Relaxed crystal structures

TiInC (P4/nmm), relaxed in r2SCAN:
{"group": "P4/nmm", "origin": 2, "cell": {"a": 3.056, "c": 10.262}, "sites": [["Ti", "2c", 0.25, 0.25, 0.0991], ["In", "2c", 0.25, 0.25, 0.6588], ["C", "2c", 0.25, 0.25, 0.8957]]}

TiInC (P3m1), relaxed in r2SCAN:
{"group": "P3m1", "cell": {"a": 3.21, "c": 9.893}, "sites": [["Ti", "1a", 0, 0, 0], ["C", "1b", "1/3", "2/3", 0.099], ["Ti", "1c", "2/3", "1/3", 0.2397], ["C", "1a", 0, 0, 0.3507], ["In", "1b", "1/3", "2/3", 0.4945], ["In", "1c", "2/3", "1/3", 0.7604]]}

TiInC (C2/m), relaxed in r2SCAN:
{"group": "C2/m", "cell": {"a": 6.554, "b": 3.117, "c": 9.657, "beta": 84.61}, "sites": [["Ti", "4i", 0.6182, 0, 0.1146], ["C", "4i", 0.9149, 0, 0.0488], ["In", "4i", 0.2034, 0, 0.3704]]}

TiInC (P4/mmm), relaxed in r2SCAN:
{"group": "P4/mmm", "cell": {"a": 3.019, "c": 4.95}, "sites": [["Ti", "1c", 0.5, 0.5, 0], ["C", "1a", 0, 0, 0], ["In", "1b", 0, 0, 0.5]]}

Ti2InC2 (I4/mmm), relaxed in r2SCAN:
{"group": "I4/mmm", "cell": {"a": 3.097, "c": 13.202}, "sites": [["In", "2a", 0, 0, 0], ["C", "4e", 0, 0, 0.1709], ["Ti", "4e", 0, 0, 0.3266]]}

TiInC (P4/nmm), relaxed in r2SCAN:
{"group": "P4/nmm", "origin": 2, "cell": {"a": 3.072, "c": 127.444}, "sites": [["Ti", "2c", 0.25, 0.25, 0.0085], ["C", "2c", 0.25, 0.25, 0.9915], ["C", "2c", 0.25, 0.25, 0.0254], ["Ti", "2c", 0.25, 0.25, 0.9746], ["Ti", "2c", 0.25, 0.25, 0.0424], ["C", "2c", 0.25, 0.25, 0.9576], ["C", "2c", 0.25, 0.25, 0.0593], ["Ti", "2c", 0.25, 0.25, 0.9407], ["Ti", "2c", 0.25, 0.25, 0.0763], ["C", "2c", 0.25, 0.25, 0.9237], ["C", "2c", 0.25, 0.25, 0.0932], ["Ti", "2c", 0.25, 0.25, 0.9068], ["Ti", "2c", 0.25, 0.25, 0.1102], ["C", "2c", 0.25, 0.25, 0.8898], ["C", "2c", 0.25, 0.25, 0.1271], ["Ti", "2c", 0.25, 0.25, 0.8729], ["Ti", "2c", 0.25, 0.25, 0.144], ["C", "2c", 0.25, 0.25, 0.8559], ["C", "2c", 0.25, 0.25, 0.161], ["Ti", "2c", 0.25, 0.25, 0.8391], ["Ti", "2c", 0.25, 0.25, 0.1778], ["C", "2c", 0.25, 0.25, 0.822], ["C", "2c", 0.25, 0.25, 0.195], ["Ti", "2c", 0.25, 0.25, 0.8054], ["Ti", "2c", 0.25, 0.25, 0.2111], ["C", "2c", 0.25, 0.25, 0.788], ["In", "2c", 0.25, 0.25, 0.7692], ["In", "2c", 0.25, 0.25, 0.2539], ["In", "2c", 0.25, 0.25, 0.7247], ["In", "2c", 0.25, 0.25, 0.2964], ["In", "2c", 0.25, 0.25, 0.6821], ["In", "2c", 0.25, 0.25, 0.3394], ["In", "2c", 0.25, 0.25, 0.6392], ["In", "2c", 0.25, 0.25, 0.3822], ["In", "2c", 0.25, 0.25, 0.5964], ["In", "2c", 0.25, 0.25, 0.4251], ["In", "2c", 0.25, 0.25, 0.5536], ["In", "2c", 0.25, 0.25, 0.4679], ["In", "2c", 0.25, 0.25, 0.5107]]}

TiInC (Cmcm), relaxed in r2SCAN:
{"group": "Cmcm", "cell": {"a": 3.043, "b": 19.832, "c": 3.072}, "sites": [["In", "4c", 0, 0.075, 0.25], ["C", "4c", 0, 0.1965, 0.25], ["Ti", "4c", 0, 0.3017, 0.25]]}

TiInC (Pmmn), relaxed in r2SCAN:
{"group": "Pmmn", "origin": 2, "cell": {"a": 3.073, "b": 3.073, "c": 127.242}, "sites": [["Ti", "2a", 0.25, 0.25, 0.0085], ["C", "2a", 0.25, 0.25, 0.9915], ["C", "2a", 0.25, 0.25, 0.0255], ["Ti", "2a", 0.25, 0.25, 0.9745], ["Ti", "2a", 0.25, 0.25, 0.0424], ["C", "2a", 0.25, 0.25, 0.9576], ["C", "2a", 0.25, 0.25, 0.0594], ["Ti", "2a", 0.25, 0.25, 0.9406], ["Ti", "2a", 0.25, 0.25, 0.0764], ["C", "2a", 0.25, 0.25, 0.9236], ["C", "2a", 0.25, 0.25, 0.0934], ["Ti", "2a", 0.25, 0.25, 0.9066], ["Ti", "2a", 0.25, 0.25, 0.1104], ["C", "2a", 0.25, 0.25, 0.8897], ["C", "2a", 0.25, 0.25, 0.1273], ["Ti", "2a", 0.25, 0.25, 0.8727], ["Ti", "2a", 0.25, 0.25, 0.1443], ["C", "2a", 0.25, 0.25, 0.8557], ["C", "2a", 0.25, 0.25, 0.1613], ["Ti", "2a", 0.25, 0.25, 0.8388], ["Ti", "2a", 0.25, 0.25, 0.1781], ["C", "2a", 0.25, 0.25, 0.8217], ["C", "2a", 0.25, 0.25, 0.1953], ["Ti", "2a", 0.25, 0.25, 0.8051], ["Ti", "2a", 0.25, 0.25, 0.2114], ["C", "2a", 0.25, 0.25, 0.7877], ["In", "2a", 0.25, 0.25, 0.7691], ["In", "2b", 0.25, 0.75, 0.2541], ["In", "2b", 0.25, 0.75, 0.7246], ["In", "2b", 0.25, 0.75, 0.2967], ["In", "2b", 0.25, 0.75, 0.6819], ["In", "2b", 0.25, 0.75, 0.3396], ["In", "2b", 0.25, 0.75, 0.639], ["In", "2b", 0.25, 0.75, 0.3824], ["In", "2b", 0.25, 0.75, 0.5962], ["In", "2b", 0.25, 0.75, 0.4251], ["In", "2b", 0.25, 0.75, 0.5536], ["In", "2b", 0.25, 0.75, 0.4679], ["In", "2b", 0.25, 0.75, 0.5107]]}

TiInC (P3m1), relaxed in r2SCAN:
{"group": "P3m1", "cell": {"a": 3.231, "c": 10.339}, "sites": [["Ti", "1a", 0, 0, 0], ["C", "1b", "1/3", "2/3", 0.0866], ["Ti", "1c", "2/3", "1/3", 0.2352], ["C", "1a", 0, 0, 0.3171], ["In", "1a", 0, 0, 0.5246], ["In", "1c", "2/3", "1/3", 0.772]]}

TiInC (P21/m), relaxed in r2SCAN:
{"group": "P2_1/m", "cell": {"a": 3.074, "b": 3.064, "c": 79.314, "beta": 90.18}, "sites": [["Ti", "2e", 0.2337, 0.25, 0.2968], ["Ti", "2e", 0.238, 0.25, 0.3503], ["Ti", "2e", 0.2424, 0.25, 0.4046], ["Ti", "2e", 0.2467, 0.25, 0.4591], ["Ti", "2e", 0.2511, 0.25, 0.5136], ["Ti", "2e", 0.2554, 0.25, 0.5682], ["Ti", "2e", 0.2598, 0.25, 0.6226], ["Ti", "2e", 0.2641, 0.25, 0.6767], ["In", "2e", 0.0179, 0.25, 0.0539], ["In", "2e", 0.2033, 0.25, 0.1937], ["In", "2e", 0.2687, 0.25, 0.7343], ["In", "2e", 0.2757, 0.25, 0.7733], ["In", "2e", 0.4512, 0.25, 0.9128], ["In", "2e", 0.5033, 0.25, 0.0179], ["In", "2e", 0.681, 0.25, 0.1575], ["In", "2e", 0.9075, 0.25, 0.8762], ["C", "2e", 0.2358, 0.25, 0.3226], ["C", "2e", 0.2402, 0.25, 0.3773], ["C", "2e", 0.2446, 0.25, 0.4319], ["C", "2e", 0.2489, 0.25, 0.4864], ["C", "2e", 0.2532, 0.25, 0.5409], ["C", "2e", 0.2576, 0.25, 0.5954], ["C", "2e", 0.262, 0.25, 0.6499], ["C", "2e", 0.2664, 0.25, 0.7045]]}
